Relaxed surfaces of Zr3C7Ta8 (P-3m1)

Miller indices refer to the conventional cell with roughly a = 3.2 Å, c = 27.9 Å. A slab's termination, or an adsorbate's site, needn't be the most stable one. Unless it was free, the lattice is the bulk crystal's, which may come from another functional.

A (10-16) slab (35 C, 40 Ta and 15 Zr atoms), relaxed in r2SCAN:
90
Lattice="3.1787 0 0 0 32.4103 0 0 0 25.1215" pbc="T T F"
C 1.589 14.07 7.534
C 1.589 10.636 7.593
Zr 0 12.285 7.619
Ta 0 15.459 7.591
C 0 19.513 7.748
C 1.589 28.568 7.697
Zr 0 8.999 7.816
Ta 1.589 20.986 7.849
C 1.589 25.064 7.792
Zr 0 26.829 7.814
Ta 0 29.971 7.777
C 0 1.617 7.926
C 1.589 7.147 7.895
Ta 1.589 3.086 8.023
Ta 1.589 18.032 8.034
Ta 0 23.671 8.13
Ta 1.589 0.136 8.218
Ta 0 5.774 8.26
Ta 1.589 14.031 9.788
C 0 12.555 9.891
C 0 9.186 10.048
Zr 1.589 10.841 9.978
Ta 1.589 28.566 9.969
Ta 0 19.637 10.066
C 0 27.097 10.085
Ta 0 1.76 10.249
C 1.589 18.106 10.172
C 0 23.683 10.236
Zr 1.589 25.414 10.199
Zr 1.589 7.573 10.29
Ta 0 16.561 10.287
C 1.589 0.228 10.359
C 0 5.814 10.369
Ta 1.589 22.191 10.465
Ta 0 31.097 10.475
Ta 1.589 4.318 10.625
Ta 0 12.63 12.113
C 1.589 11.159 12.31
Ta 1.589 18.253 12.345
Ta 0 27.18 12.294
Zr 0 9.436 12.405
Ta 1.589 0.386 12.532
C 0 16.722 12.467
C 1.589 25.704 12.489
C 1.589 7.788 12.561
Ta 1.589 15.19 12.59
C 1.589 22.281 12.632
Zr 0 23.993 12.561
Zr 0 6.139 12.717
C 0 31.264 12.655
C 1.589 4.417 12.811
Ta 0 20.806 12.828
Ta 1.589 29.733 12.777
Ta 0 2.945 13.009
Ta 1.589 11.257 14.496
Ta 0 16.889 14.646
Ta 1.589 25.795 14.657
Zr 1.589 8.003 14.831
C 0 9.762 14.753
C 1.589 15.347 14.762
Ta 0 31.425 14.834
Ta 0 13.815 14.873
Zr 1.589 22.571 14.922
C 0 24.303 14.885
C 1.589 29.879 14.949
C 0 20.888 15.037
Zr 1.589 4.735 15.143
C 0 6.389 15.074
Ta 0 28.348 15.055
C 0 3.02 15.231
Ta 1.589 19.419 15.153
Ta 1.589 1.545 15.333
Ta 0 9.802 16.861
Ta 1.589 15.439 16.903
Ta 0 24.315 16.991
Ta 1.589 12.489 17.098
Ta 1.589 29.954 17.088
C 1.589 8.429 17.227
C 0 13.959 17.196
Zr 0 6.576 17.305
Ta 0 18.015 17.344
Zr 0 21.157 17.307
C 1.589 22.922 17.33
Ta 1.589 27 17.272
C 1.589 19.418 17.425
C 0 28.472 17.373
Ta 0 0.116 17.53
Zr 0 3.291 17.503
C 1.589 4.94 17.529
C 1.589 1.506 17.588

A (0001) slab (7 C, 8 Ta and 3 Zr atoms), relaxed in r2SCAN with the first 11 atoms held:
18
Lattice="3.1787 0 0 -1.5893 2.7528 0 0 0 40.4589" pbc="T T F"
Ta 0 1.835 12.734
Ta 0 0 15.161
C 1.589 0.918 16.393
Ta 0 1.835 17.627
Ta 0 0 20.047
C 1.589 0.918 21.207
Zr 0 1.835 22.697
C 0 0 24.06
Zr 1.589 0.918 25.422
C 0 1.835 26.913
Ta 0 0 28.072
Ta 1.589 0.918 7.565
C 0 1.835 8.633
Zr 0 0 10.129
C 1.589 0.918 11.59
Ta 1.589 0.918 30.516
C 0 1.835 31.747
Ta 0 0 32.935
